Relaxed structures from a DFT study of self-trapped holes (a peroxide at charge +2) in amorphous InGaZnO4 of low density (5.53 g/cm³)

They can include metastable forms and reference structures, such as a clean host or a free molecule. Learned potentials proposed many of the starting structures, and made any amorphous part.

A periodic cell (24 Ga, 24 In, 96 O and 24 Zn atoms), relaxed in r2SCAN:
168
Lattice="13.0894 0 0 0 13.0894 0 0 0 13.0894" pbc="T T T"
In 1.278 7.421 0.035
Zn 3.532 4.031 0.135
Ga 9.546 2.425 0.152
O 7.94 9.372 0.165
Zn 7.478 12.961 0.207
Ga 4.33 0.701 0.309
O 7.806 1.853 0.346
O 9.507 4.254 0.314
O 9.687 6.835 0.291
In 9.646 10.657 0.393
O 11.425 11.959 0.39
O 4.774 2.524 0.514
O 4.144 10.551 0.548
O 1.702 3.307 0.624
In 12.944 10.312 0.572
Zn 11.389 7.532 0.868
O 5.137 7.888 0.897
O 12.904 6.152 1.048
Zn 2.539 11.168 1.281
Ga 6.38 2.345 1.392
Zn 7.081 8.29 1.387
O 1.381 8.923 1.368
O 2.976 0.094 1.459
O 10.5 1.769 1.576
O 11.138 9.442 1.558
O 8.404 11.868 1.575
O 0.248 1.095 1.67
O 3.985 5.143 1.808
O 5.909 0.595 1.92
Ga 5.349 6.337 1.94
In 9.182 5.619 2.026
O 7.232 6.42 1.971
Zn 4.578 9.506 2.076
O 0.767 11.456 2.112
In 11.592 0.051 2.193
Ga 1.066 2.65 2.221
O 12.697 3.68 2.774
O 6.11 3.393 2.876
O 6.441 9.637 2.876
Ga 11.013 2.849 3.008
Zn 4.036 3.567 2.979
O 10.876 6.808 3.002
Ga 7.724 11.025 3.018
In 12.826 5.745 3.099
Zn 1.646 8.636 3.246
Zn 2.66 0.441 3.397
O 2.483 2.386 3.358
O 9.764 4.108 3.398
O 3.157 9.83 3.35
O 4.912 7.193 3.586
In 11.117 9.633 3.622
Ga 5.722 0.241 3.66
O 11.635 11.672 3.718
O 1.442 6.773 3.753
O 9.068 10.089 3.816
Ga 0.363 11.368 3.862
O 11.4 1.325 3.993
Zn 3.268 6.259 4.04
O 7.17 12.319 4.223
Ga 5.968 8.486 4.338
O 4.188 12.664 4.314
O 0.26 9.59 4.499
Ga 6.56 3.164 4.641
O 3.762 4.448 4.721
O 1.609 12.323 4.747
Ga 10.798 6.715 4.917
O 5.698 1.562 5.042
O 7.528 7.821 4.959
O 8.172 2.313 5.064
In 3.47 10.864 5.095
O 12.352 5.764 5.199
O 10.575 8.519 5.345
Ga 8.772 9.094 5.342
O 9.302 5.914 5.474
O 6.438 4.671 5.616
O 5.199 9.649 5.553
In 9.305 3.907 5.673
In 7.962 0.362 5.788
Ga 11.318 1.211 5.822
Zn 2.64 3.351 5.887
Zn 1.165 6.354 5.918
O 11.071 3.036 6.143
O 3.117 6.658 6.051
Ga 4.663 5.351 6.222
O 2.637 1.554 6.407
Ga 0.733 9.558 6.383
O 9.879 0.235 6.482
In 7.509 6.32 6.548
In 4.505 0.729 6.556
O 2.577 9.588 6.582
Zn 4.151 8.188 6.734
O 8.166 10.044 6.741
In 1.361 12.983 6.787
O 12.74 1.025 6.929
O 1.254 4.496 6.895
O 5.551 6.819 6.944
O 0.332 7.87 6.919
Zn 6.341 10.52 6.937
O 3.425 12.063 6.961
O 13.084 11.1 7.088
O 6.442 12.609 7.053
In 12.387 4.056 7.289
O 4.082 4.07 7.397
O 8.617 4.426 7.68
O 11.515 5.82 8.042
O 8.568 7.315 8.024
Ga 12.19 7.511 8.173
O 5.11 9.489 8.248
Zn 8.983 9.173 8.301
Zn 9.585 0.214 8.437
Zn 2.473 4.524 8.476
In 3.41 10.696 8.503
In 11.572 11.109 8.549
O 4.977 1.29 8.647
O 11.064 8.941 8.592
O 8.046 1.347 8.737
Ga 6.54 0.301 8.805
O 9.458 11.252 8.77
In 9.625 5.834 8.944
O 1.415 0.09 8.979
Zn 12.824 1.171 9.027
Zn 4.852 3.329 9.03
O 12.189 2.993 9.129
Zn 8.036 3.269 9.131
O 11.244 0.054 9.368
O 1.755 9.977 9.435
O 2.286 6.163 9.548
O 3.006 3.122 9.73
O 6.413 4.039 9.838
Zn 1.767 8.154 9.849
Ga 5.821 8.707 9.8
In 3.085 1.088 9.931
O 13.013 7.442 9.871
O 7.649 9.082 10.003
O 6.588 11.995 9.969
O 3.656 12.064 10.132
O 5.205 7.025 10.254
O 9.607 4.229 10.42
Zn 0.498 5.652 10.536
O 12.247 10.832 10.531
In 8.396 11.043 10.533
In 1.117 11.663 10.579
Ga 11.258 3.314 10.682
O 10.115 6.921 10.751
In 11.546 8.744 10.769
Ga 6.104 5.49 10.917
Ga 3.384 6.281 11.091
O 5.191 9.829 11.122
Ga 5.135 11.658 11.191
O 0.098 0.471 11.347
O 12.319 4.566 11.51
O 9.879 9.722 11.543
In 11.172 12.946 11.529
O 7.671 6.091 11.648
O 2.785 8.007 11.631
In 8.506 8.058 11.748
O 10.566 1.944 11.75
O 4.54 5.096 11.875
O 3.049 0.948 12.004
Ga 9.469 5.458 11.974
O 9.062 12.342 12.004
O 1.783 5.656 12.139
O 12.582 8.489 12.546
Zn 4.202 8.98 12.547
O 5.665 12.831 12.483
O 1.353 11.423 12.624
In 1.312 0.513 13.073
Zn 0.366 4.507 13.071

A periodic cell (24 Ga, 24 In, 96 O and 24 Zn atoms), relaxed in r2SCAN:
168
Lattice="13.0894 0 0 0 13.0894 0 0 0 13.0894" pbc="T T T"
Ga 9.488 2.491 0.083
In 1.32 0.643 0.177
O 6.236 4.853 0.168
O 7.985 9.381 0.168
O 7.691 2.033 0.301
O 9.593 4.304 0.287
O 10.079 6.849 0.269
In 12.892 10.462 0.418
In 9.631 10.719 0.388
Ga 4.393 0.739 0.535
O 11.436 12.038 0.452
Zn 7.299 0.076 0.569
O 0.944 2.712 0.641
O 4.519 2.645 0.676
In 2.251 6.421 0.744
Zn 11.851 7.515 0.663
O 5.273 7.761 0.791
Ga 6.322 3.145 0.924
O 0.111 6.017 1.12
O 2.331 8.311 1.444
O 11.202 9.4 1.387
O 10.463 1.838 1.526
Ga 5.674 6.02 1.543
Zn 7.074 8.457 1.503
O 2.982 0.02 1.584
Zn 2.556 11.186 1.613
O 8.488 11.998 1.633
O 5.819 0.65 1.896
O 3.844 5.487 1.931
In 9.292 5.768 1.93
O 7.392 6.612 2.113
O 0.301 0.606 2.229
Zn 4.13 8.659 2.15
O 0.788 10.583 2.229
In 11.321 0.055 2.294
Ga 0.721 2.429 2.43
Zn 3.933 3.613 2.684
O 6.029 3.675 2.723
O 6.465 9.798 2.849
Ga 10.783 2.903 3.033
O 12.541 3.625 3.021
O 11.076 6.998 3.124
Ga 7.76 11.122 3.061
In 12.844 5.713 3.212
Zn 1.547 8.734 3.17
O 3.26 10.12 3.158
O 2.329 2.475 3.375
O 9.714 4.306 3.382
Zn 2.586 0.513 3.537
O 4.889 7.476 3.536
In 11.107 9.454 3.466
Ga 5.682 0.342 3.642
O 11.595 11.555 3.643
O 1.474 6.755 3.824
O 9.103 10.104 3.772
Ga 0.298 11.328 3.834
O 11.044 1.347 4.02
Zn 3.437 6.223 3.959
O 7.167 12.454 4.205
Ga 6.024 8.672 4.292
O 4.172 12.783 4.422
Ga 6.421 3.344 4.501
O 0.311 9.564 4.578
O 3.894 4.359 4.657
O 1.582 12.25 4.715
O 8.086 2.482 4.927
O 5.662 1.695 4.997
Ga 10.82 6.801 5.014
O 7.508 7.979 5.067
In 3.502 10.912 5.096
O 12.302 5.735 5.347
O 10.6 8.613 5.377
Ga 8.816 9.221 5.379
Zn 2.524 3.252 5.455
O 6.453 4.784 5.61
O 9.315 6.021 5.559
O 5.214 9.741 5.593
In 9.175 4.013 5.708
In 7.881 0.57 5.76
Ga 11.21 1.292 5.85
Zn 1.317 6.352 5.909
O 3.258 6.624 5.986
O 10.95 3.102 6.218
O 2.597 1.563 6.326
Ga 4.681 5.303 6.326
Ga 0.791 9.538 6.395
O 9.772 0.338 6.503
In 4.492 0.798 6.574
In 7.496 6.461 6.609
O 2.646 9.574 6.616
O 1.294 4.371 6.662
Zn 4.259 8.187 6.709
O 12.709 0.985 6.822
O 8.2 10.208 6.756
In 1.371 12.959 6.791
O 0.398 7.835 6.892
Zn 6.355 10.625 6.975
O 3.398 12.076 7.045
In 12.373 4.252 7.104
O 6.423 12.727 7.051
O 5.55 6.794 7.165
O 0.15 11.082 7.212
O 4.178 4.07 7.58
O 8.573 4.56 7.72
O 8.683 7.475 8.007
Zn 2.378 4.149 8.33
O 11.731 5.885 8.33
Ga 12.352 7.658 8.257
Zn 9.075 9.335 8.3
O 5.153 9.583 8.328
Zn 9.604 0.257 8.449
O 11.19 9.076 8.607
In 3.312 10.61 8.557
In 11.695 11.21 8.639
O 4.959 1.335 8.677
Ga 6.54 0.398 8.819
Zn 12.842 1.304 8.848
O 8.072 1.402 8.76
O 9.566 11.332 8.825
In 9.649 5.951 8.948
O 1.382 0.165 9.001
O 12.306 3.139 9.086
Zn 8.102 3.342 9.198
Zn 4.899 3.587 9.319
O 11.319 0.174 9.36
O 1.751 5.566 9.512
Ga 5.944 8.833 9.847
O 1.828 9.984 9.839
In 3.149 1.026 9.914
O 2.978 3.03 9.898
O 0.005 7.61 9.966
O 7.743 9.265 10.01
O 6.586 12.088 10.014
O 6.584 3.968 10.127
Zn 13.015 5.617 10.127
O 3.619 12.078 10.203
O 9.679 4.279 10.327
Ga 11.242 3.298 10.589
In 8.448 11.186 10.567
O 10.287 7.032 10.709
O 5.661 7.226 10.701
O 12.292 10.973 10.682
In 1.207 11.791 10.736
In 11.574 8.835 10.816
Ga 2.858 5.702 10.936
Zn 1.439 8.503 11.014
O 4.422 4.827 11.185
O 5.101 9.84 11.235
Ga 5.149 11.673 11.191
Ga 6.259 5.399 11.315
O 0.176 0.435 11.543
O 12.071 4.693 11.547
In 11.216 12.997 11.536
O 7.991 6.126 11.556
O 9.919 9.78 11.568
O 10.569 1.98 11.714
In 8.556 8.101 11.716
O 2.799 7.381 11.797
Ga 9.778 5.516 11.942
O 9.165 12.422 12.028
O 3.111 1.196 12.116
Zn 4.609 8.137 12.121
Zn 3.394 3.268 12.175
O 2.076 4.829 12.442
O 12.964 8.654 12.452
O 5.551 12.691 12.649
O 1.573 11.472 12.853
Zn 0.218 4.315 12.979

A periodic cell (24 Ga, 24 In, 96 O and 24 Zn atoms), relaxed in r2SCAN:
168
Lattice="13.0894 0 0 0 13.0894 0 0 0 13.0894" pbc="T T T"
Ga 9.437 2.466 0.081
O 7.649 1.941 0.234
O 6.104 4.629 0.16
O 7.997 9.315 0.215
In 1.273 0.536 0.253
O 9.447 4.29 0.258
O 10.066 6.803 0.272
In 12.902 10.432 0.408
In 9.633 10.687 0.392
O 11.436 12.018 0.474
Zn 7.275 13.078 0.515
O 1.182 2.774 0.584
Zn 11.838 7.492 0.612
Ga 4.329 0.622 0.688
In 2.317 6.525 0.72
O 5.241 7.68 0.738
O 4.415 2.55 0.835
Ga 6.264 2.925 0.987
O 0.196 6.035 1.058
O 11.21 9.373 1.379
Ga 5.641 5.923 1.476
O 2.366 8.391 1.46
Zn 7.035 8.377 1.515
O 10.355 1.84 1.572
O 8.426 11.93 1.608
Zn 2.558 11.172 1.702
O 2.942 13.084 1.788
O 5.879 0.718 1.941
In 9.28 5.733 1.938
O 3.844 5.484 1.96
O 0.219 0.71 2.135
O 7.337 6.509 2.052
Zn 4.179 8.654 2.177
O 0.757 10.609 2.243
In 11.282 0.077 2.286
Ga 0.753 2.484 2.362
Zn 3.929 3.614 2.682
O 6.073 3.665 2.696
O 12.506 3.649 2.867
O 6.406 9.69 2.878
Ga 7.708 11.017 3.013
Ga 10.75 2.912 3.067
In 12.855 5.712 3.125
O 11.038 6.902 3.054
Zn 1.572 8.79 3.194
O 3.245 10.094 3.226
O 2.298 2.566 3.393
O 9.663 4.303 3.419
In 11.158 9.487 3.45
O 11.574 11.599 3.642
Ga 5.719 0.268 3.662
O 4.765 7.512 3.67
O 9.119 10.06 3.672
Zn 2.631 0.611 3.793
O 1.471 6.792 3.796
Ga 0.282 11.372 3.846
O 11.129 1.375 4.037
Zn 3.381 6.245 4.079
O 7.187 12.343 4.212
Ga 6.623 3.162 4.354
Ga 5.953 8.644 4.436
O 4.237 12.707 4.474
O 0.247 9.597 4.569
O 3.923 4.411 4.682
O 1.545 12.279 4.741
O 8.262 2.324 4.801
O 5.695 1.673 4.934
Ga 10.805 6.747 4.941
O 7.555 7.957 4.996
In 3.517 10.856 5.161
O 12.312 5.721 5.263
O 10.606 8.562 5.296
Ga 8.847 9.219 5.291
Zn 2.444 3.281 5.427
O 6.73 4.532 5.573
In 8.03 0.461 5.697
O 9.404 5.964 5.715
O 5.28 9.811 5.682
In 9.059 3.959 5.805
Zn 1.065 6.45 5.795
Ga 11.261 1.319 5.87
O 2.671 1.487 6.024
Ga 4.953 5.024 6.155
O 10.885 3.107 6.253
O 2.94 6.45 6.321
Ga 0.732 9.622 6.402
O 9.879 0.298 6.54
In 4.531 0.736 6.545
O 1.228 4.332 6.57
In 7.559 6.521 6.573
O 2.576 9.553 6.58
O 5.536 6.692 6.683
O 8.302 10.243 6.663
O 12.788 1.139 6.841
O 0.246 7.926 6.848
Zn 6.479 10.819 6.848
In 1.387 13.01 6.825
O 6.529 12.9 7.024
In 12.365 4.178 7.136
Zn 3.979 7.874 7.085
O 3.323 12.091 7.055
O 0.073 11.169 7.203
O 4.252 4.066 7.558
O 8.513 4.544 7.827
Zn 2.599 5.083 7.806
O 8.625 7.495 8.059
Ga 12.275 7.676 8.246
O 11.727 5.877 8.303
Zn 9.035 9.379 8.275
Zn 9.605 0.311 8.487
In 3.381 10.539 8.532
O 5.524 10.813 8.51
O 11.124 9.094 8.636
O 4.926 1.318 8.663
In 11.659 11.229 8.672
O 8.069 1.408 8.848
O 9.508 11.371 8.843
Ga 6.529 0.369 8.866
Zn 12.857 1.345 8.895
In 9.663 5.951 8.931
O 4.271 8.511 8.875
O 1.465 0.358 9.047
O 12.245 3.157 9.106
Zn 4.94 3.405 9.21
Zn 8.103 3.312 9.3
O 11.333 0.19 9.367
O 1.941 5.562 9.523
Ga 5.785 9.321 9.554
O 1.72 10.087 9.729
O 13.07 7.592 9.925
O 7.607 9.295 9.969
In 3.216 1.096 10.077
Zn 0.077 5.606 10.075
O 6.507 3.812 10.239
O 3.565 12.089 10.313
O 9.674 4.33 10.408
O 6.623 12.386 10.367
O 3.497 3.106 10.5
In 8.396 11.242 10.582
Ga 11.261 3.347 10.658
O 10.177 7.059 10.714
O 12.268 10.998 10.713
In 1.244 11.843 10.74
Zn 1.462 8.558 10.845
In 11.543 8.841 10.821
Ga 3.074 5.78 10.928
O 4.871 6.206 11.06
O 5.174 9.79 11.287
Ga 5.095 11.671 11.278
O 12.26 4.678 11.504
Ga 6.322 5.144 11.468
O 9.852 9.8 11.521
O 0.17 0.449 11.573
O 7.836 6.197 11.573
In 8.467 8.174 11.64
In 11.22 12.989 11.552
O 10.578 2 11.744
O 2.692 7.472 11.795
Ga 9.633 5.562 11.96
Zn 4.579 8.07 12.011
O 9.187 12.419 12.068
O 3.064 0.996 12.275
O 2.347 4.898 12.427
O 12.912 8.638 12.425
Zn 3.135 3.062 12.476
Zn 0.391 4.371 12.934
O 1.568 11.452 12.878
O 5.45 12.499 12.869

A periodic cell (24 Ga, 24 In, 96 O and 24 Zn atoms, charge +2), relaxed in r2SCAN:
168
Lattice="13.0894 0 0 0 13.0894 0 0 0 13.0894" pbc="T T T"
Ga 9.398 2.487 0.111
O 6.154 4.491 0.143
O 7.955 9.249 0.149
In 1.214 0.6 0.181
O 7.649 1.919 0.226
O 9.479 4.308 0.24
O 10.033 6.834 0.195
In 9.514 10.665 0.341
In 12.782 10.485 0.394
O 11.355 12.057 0.431
Zn 7.376 13.052 0.362
O 1.155 2.772 0.536
Zn 11.793 7.511 0.491
O 5.272 7.498 0.622
Ga 4.311 0.618 0.677
In 2.426 6.582 0.818
O 4.349 2.551 0.857
O 0.221 6.141 0.872
Ga 6.237 2.786 1.065
O 3.995 8.151 1.083
O 11.093 9.404 1.276
O 10.346 1.875 1.577
Ga 5.77 5.659 1.554
Zn 7.067 8.376 1.557
O 8.503 12.012 1.618
Zn 2.413 11.277 1.734
O 2.92 0.023 1.786
O 5.867 0.844 1.927
O 3.928 5.417 1.938
In 9.321 5.761 1.894
O 7.358 6.505 2.025
O 0.16 0.713 2.061
O 0.697 10.411 2.247
In 11.207 0.083 2.263
Ga 0.717 2.48 2.315
O 6.335 9.916 2.494
Zn 3.844 3.54 2.631
O 6.059 3.776 2.696
Zn 4.619 9.186 2.696
O 12.535 3.734 2.774
In 12.908 5.84 2.899
O 10.985 6.915 2.922
Ga 10.82 2.957 3.016
O 1.731 6.989 2.961
Ga 7.61 11.128 2.96
Zn 1.563 8.855 3.348
In 10.941 9.534 3.315
O 3.068 10.146 3.268
O 2.24 2.551 3.383
O 9.706 4.322 3.42
O 8.916 10.011 3.611
O 11.552 11.561 3.572
Ga 5.673 0.385 3.655
Zn 3.413 6.23 3.748
Zn 2.575 0.607 3.795
O 4.694 7.61 3.848
Ga 0.241 11.296 3.882
O 11.147 1.408 4.009
O 7.17 12.485 4.169
Ga 6.481 3.343 4.457
O 4.209 12.74 4.46
O 3.736 4.521 4.654
O 0.339 9.61 4.711
O 1.461 12.319 4.737
Ga 10.909 6.818 4.835
O 5.541 1.812 4.892
O 8.105 2.498 4.917
O 12.6 6.058 4.933
O 7.511 7.796 5.051
Ga 5.726 8.2 5.198
O 10.559 8.616 5.159
Ga 8.732 9.139 5.228
In 3.494 10.907 5.236
Zn 2.378 3.291 5.394
O 5.351 9.962 5.508
O 6.444 4.8 5.558
In 8.009 0.571 5.687
In 9.256 4.03 5.654
Ga 11.283 1.326 5.837
O 9.609 6.025 5.779
O 2.615 1.531 6.063
Zn 1.036 6.286 6.061
O 10.979 3.132 6.216
Ga 4.66 5.282 6.16
O 9.873 0.336 6.482
In 4.488 0.781 6.526
O 2.905 6.365 6.511
Ga 0.767 9.62 6.529
In 7.578 6.337 6.629
O 8.264 10.146 6.639
O 1.184 4.292 6.667
O 5.454 6.998 6.662
O 2.631 9.536 6.693
Zn 6.503 10.882 6.785
O 12.785 1.316 6.892
In 1.319 13.079 6.866
O 0.327 7.904 6.973
O 6.499 12.941 6.976
O 3.271 12.13 7.061
O 0.082 11.195 7.26
In 12.507 3.647 7.433
Zn 3.673 7.824 7.438
O 4.268 4.168 7.583
O 8.509 4.521 7.697
Zn 2.544 4.876 8.012
O 8.566 7.387 8.099
Zn 9.019 9.277 8.217
O 11.826 5.727 8.316
Ga 12.26 7.584 8.281
Zn 9.611 0.301 8.432
O 5.486 10.718 8.407
O 4.916 1.336 8.643
O 11.101 9.03 8.602
In 3.371 10.606 8.592
In 11.618 11.187 8.673
Ga 6.53 0.402 8.823
O 8.077 1.412 8.781
O 9.488 11.356 8.761
In 9.737 5.878 8.851
O 1.525 0.28 9.09
O 4.182 8.491 9.122
Zn 8.089 3.317 9.222
Zn 4.946 3.413 9.201
O 11.288 0.148 9.391
O 12.35 2.991 9.387
Zn 12.959 1.181 9.471
Ga 5.789 9.314 9.534
O 1.864 5.532 9.634
O 1.704 10.052 9.75
O 7.61 9.261 9.888
O 13.024 7.568 9.974
In 3.27 1.061 10.087
Zn 13.069 5.588 10.125
O 6.517 3.819 10.191
O 9.653 4.289 10.349
O 3.587 12.048 10.347
O 6.597 12.354 10.274
O 3.474 3.092 10.473
In 8.366 11.204 10.484
O 10.164 7.023 10.652
O 12.238 10.982 10.723
Ga 11.201 3.325 10.784
In 11.505 8.83 10.806
In 1.226 11.782 10.763
Zn 1.407 8.533 10.878
Ga 3.034 5.759 11.007
O 4.833 6.16 11.066
O 5.267 9.8 11.302
Ga 5.135 11.664 11.298
O 0.102 0.467 11.469
Ga 6.308 5.1 11.474
O 9.814 9.802 11.46
O 12.157 4.702 11.58
O 7.806 6.168 11.578
In 8.443 8.14 11.572
In 11.102 12.95 11.551
O 10.512 1.949 11.789
Zn 4.529 8.088 11.83
Ga 9.617 5.561 11.912
O 2.634 7.47 11.879
O 9.037 12.383 12.039
O 3.048 0.979 12.261
O 12.918 8.697 12.421
Zn 3.141 3.062 12.456
O 2.385 4.899 12.526
Zn 0.423 4.417 12.897
O 1.467 11.509 12.919
O 5.49 12.559 12.85

A periodic cell (24 Ga, 24 In, 96 O and 24 Zn atoms, charge +2), relaxed in HSE06:
168
Lattice="13.0894 0 0 0 13.0894 0 0 0 13.0894" pbc="T T T"
Ga 9.403 2.478 0.106
O 6.15 4.493 0.132
O 7.968 9.23 0.138
In 1.217 0.596 0.171
O 9.466 4.298 0.22
O 10.019 6.815 0.186
O 7.654 1.921 0.254
In 9.495 10.67 0.32
In 12.763 10.483 0.418
O 11.354 12.058 0.441
Zn 7.328 13.065 0.409
O 1.169 2.767 0.527
Zn 11.764 7.506 0.535
O 5.245 7.506 0.628
Ga 4.301 0.617 0.668
O 4.358 2.543 0.841
In 2.426 6.578 0.828
O 0.24 6.138 0.877
Ga 6.233 2.795 1.06
O 4 8.125 1.103
O 11.058 9.431 1.308
Ga 5.766 5.669 1.528
Zn 7.066 8.372 1.543
O 10.377 1.871 1.557
O 8.455 11.98 1.59
Zn 2.399 11.264 1.725
O 2.924 0.005 1.776
O 5.845 0.83 1.931
O 3.938 5.416 1.939
In 9.31 5.73 1.874
O 0.193 0.723 2.048
O 7.357 6.49 2.008
In 11.263 0.104 2.25
Ga 0.749 2.486 2.305
O 0.685 10.41 2.261
O 6.33 9.9 2.497
Zn 3.866 3.539 2.638
O 6.05 3.753 2.703
Zn 4.607 9.186 2.713
O 12.561 3.727 2.768
In 12.924 5.826 2.89
O 10.991 6.829 2.861
Ga 10.842 2.956 2.994
O 1.735 6.991 2.952
Ga 7.577 11.135 2.957
In 10.895 9.638 3.322
O 3.062 10.162 3.286
O 2.26 2.539 3.384
O 9.696 4.285 3.389
Zn 1.565 8.855 3.371
O 11.58 11.604 3.585
Ga 5.661 0.398 3.663
Zn 3.419 6.23 3.742
O 8.892 10.072 3.653
Zn 2.572 0.585 3.761
O 4.665 7.632 3.883
Ga 0.261 11.293 3.903
O 11.165 1.413 3.988
O 7.164 12.509 4.156
Ga 6.475 3.348 4.471
O 4.204 12.749 4.476
O 3.729 4.534 4.672
O 0.37 9.629 4.742
O 1.455 12.344 4.749
Ga 10.899 6.809 4.764
O 5.54 1.813 4.904
O 8.093 2.513 4.945
O 12.605 6.099 4.903
O 7.498 7.799 5.046
O 10.542 8.603 5.082
Ga 5.72 8.203 5.214
Ga 8.72 9.132 5.227
In 3.504 10.912 5.252
Zn 2.394 3.286 5.416
O 5.353 9.968 5.513
In 9.284 4.024 5.637
O 6.429 4.803 5.566
In 8 0.583 5.676
O 9.587 6.019 5.694
Ga 11.284 1.323 5.812
O 2.624 1.549 6.137
Zn 1.012 6.292 6.086
O 11.002 3.134 6.191
Ga 4.652 5.29 6.179
O 9.862 0.361 6.46
In 4.487 0.775 6.535
O 2.893 6.369 6.538
In 7.588 6.324 6.602
Ga 0.781 9.631 6.557
O 1.167 4.296 6.677
O 5.46 6.999 6.666
O 2.642 9.552 6.715
O 8.262 10.114 6.65
Zn 6.512 10.885 6.79
O 12.785 1.309 6.865
In 1.327 13.087 6.879
O 0.328 7.922 6.999
O 6.509 12.949 6.97
O 3.269 12.13 7.067
O 0.086 11.198 7.286
In 12.523 3.589 7.427
Zn 3.678 7.831 7.449
O 4.262 4.183 7.598
O 8.545 4.521 7.674
Zn 2.535 4.891 8.018
O 8.582 7.357 8.066
Zn 9.025 9.25 8.219
O 11.821 5.743 8.322
Ga 12.255 7.592 8.296
Zn 9.624 0.302 8.415
O 5.486 10.72 8.407
O 4.925 1.318 8.644
O 11.1 9.031 8.613
In 3.382 10.613 8.605
In 11.617 11.183 8.683
O 9.501 11.362 8.748
Ga 6.542 0.402 8.821
O 8.084 1.409 8.784
In 9.744 5.873 8.848
O 1.523 0.27 9.109
O 4.201 8.502 9.13
Zn 8.086 3.324 9.199
Zn 4.933 3.395 9.204
O 11.29 0.135 9.399
O 12.329 2.972 9.374
Zn 12.956 1.169 9.506
Ga 5.8 9.327 9.535
O 1.869 5.532 9.656
O 1.738 10.062 9.784
O 7.619 9.258 9.881
O 13.015 7.581 9.989
In 3.273 1.037 10.085
Zn 13.063 5.594 10.111
O 6.516 3.84 10.169
O 9.659 4.298 10.345
O 3.609 12.05 10.344
O 6.621 12.341 10.261
O 3.47 3.049 10.47
In 8.389 11.201 10.463
O 10.149 7.026 10.645
O 12.242 10.968 10.712
Ga 11.198 3.328 10.781
In 11.497 8.828 10.816
In 1.209 11.773 10.772
Zn 1.392 8.539 10.897
Ga 3.027 5.785 11.024
O 4.827 6.165 11.072
O 5.286 9.806 11.302
Ga 5.156 11.667 11.287
O 0.091 0.448 11.483
Ga 6.303 5.106 11.46
O 9.811 9.794 11.456
O 12.183 4.678 11.565
O 7.794 6.178 11.57
In 8.446 8.139 11.562
In 11.098 12.948 11.553
O 10.511 1.948 11.78
Zn 4.528 8.097 11.824
Ga 9.593 5.562 11.901
O 2.631 7.485 11.901
O 9.072 12.363 12.012
O 3.036 0.961 12.26
Zn 3.139 3.055 12.444
O 12.87 8.705 12.448
O 2.402 4.908 12.535
O 5.48 12.569 12.836
Zn 0.438 4.422 12.894
O 1.437 11.502 12.923
